Relaxed structures: NiAg2CuO4

One point defect at a time was put into NiAg2CuO4: Ni vacancy; Ag-on-Ni antisite; Cu interstitial. The perfect cell has 32 atoms. Its lattice was held, and the atoms relaxed.

A neutral Ni vacancy in NiAg2CuO4 (P2/m), 32-atom cell, spin-polarized, relaxed in r2SCAN:
{"group": "C2/m", "cell": {"a": 10.169, "b": 11.806, "c": 6.973, "beta": 118.48}, "sites": [["Ag", "2a", 0, 0, 0], ["Ag", "2b", 0, 0.5, 0], ["Ag", "4g", 0, 0.2498, 0], ["Ag", "8j", 0.2491, 0.1274, 0.9981], ["Cu", "8j", 0.2434, 0.1239, 0.4969], ["Ni", "2d", 0, 0.5, 0.5], ["Ni", "4h", 0, 0.2539, 0.5], ["O", "4i", 0.108, 0.5, 0.3411], ["O", "4i", 0.1206, 0, 0.3279], ["O", "8j", 0.1055, 0.2522, 0.34], ["O", "8j", 0.128, 0.3784, 0.6581], ["O", "8j", 0.1392, 0.1454, 0.6657]]}

A neutral Ni vacancy in NiAg2CuO4 (P2/m), 32-atom cell, spin-polarized, relaxed in PBEsol (doubtful):
{"group": "C2/m", "cell": {"a": 10.442, "b": 11.531, "c": 7.015, "beta": 120.41}, "sites": [["Ag", "2a", 0, 0, 0], ["Ag", "2b", 0, 0.5, 0], ["Ag", "4g", 0, 0.2511, 0], ["Ag", "8j", 0.2489, 0.1274, 0.9963], ["Cu", "8j", 0.2478, 0.1244, 0.4999], ["Ni", "2d", 0, 0.5, 0.5], ["Ni", "4h", 0, 0.2524, 0.5], ["O", "4i", 0.0998, 0.5, 0.3384], ["O", "4i", 0.1276, 0, 0.3321], ["O", "8j", 0.1039, 0.2539, 0.3408], ["O", "8j", 0.1303, 0.3773, 0.6611], ["O", "8j", 0.1414, 0.1423, 0.6653]]}

A neutral Cu interstitial in NiAg2CuO4 (P2/m), 32-atom cell, spin-polarized, relaxed in r2SCAN:
{"group": "C2/m", "cell": {"a": 10.169, "b": 11.806, "c": 6.973, "beta": 118.48}, "sites": [["Ag", "2a", 0, 0, 0], ["Ag", "2b", 0, 0.5, 0], ["Ag", "4g", 0, 0.2474, 0], ["Ag", "8j", 0.2395, 0.37, 0.9863], ["Cu", "2d", 0, 0.5, 0.5], ["Cu", "4h", 0, 0.2503, 0.5], ["Cu", "4i", 0.0667, 0, 0.691], ["Ni", "8j", 0.2464, 0.3736, 0.4952], ["O", "4i", 0.114, 0.5, 0.3329], ["O", "4i", 0.1292, 0, 0.3412], ["O", "8j", 0.1148, 0.2484, 0.3364], ["O", "8j", 0.1398, 0.3762, 0.6526], ["O", "8j", 0.1551, 0.1373, 0.6718]]}

A neutral Cu interstitial in NiAg2CuO4 (P2/m), 32-atom cell, spin-polarized, relaxed in PBEsol (doubtful):
{"group": "C2/m", "cell": {"a": 10.442, "b": 11.531, "c": 7.015, "beta": 120.41}, "sites": [["Ag", "2a", 0, 0, 0], ["Ag", "2b", 0, 0.5, 0], ["Ag", "4g", 0, 0.2468, 0], ["Ag", "8j", 0.2389, 0.371, 0.9828], ["Cu", "2d", 0, 0.5, 0.5], ["Cu", "4h", 0, 0.252, 0.5], ["Cu", "4i", 0.0638, 0, 0.6935], ["Ni", "8j", 0.249, 0.374, 0.4923], ["O", "4i", 0.1294, 0, 0.3419], ["O", "4i", 0.13, 0.5, 0.3282], ["O", "8j", 0.1243, 0.2477, 0.3342], ["O", "8j", 0.1402, 0.3777, 0.6432], ["O", "8j", 0.1519, 0.1387, 0.6683]]}
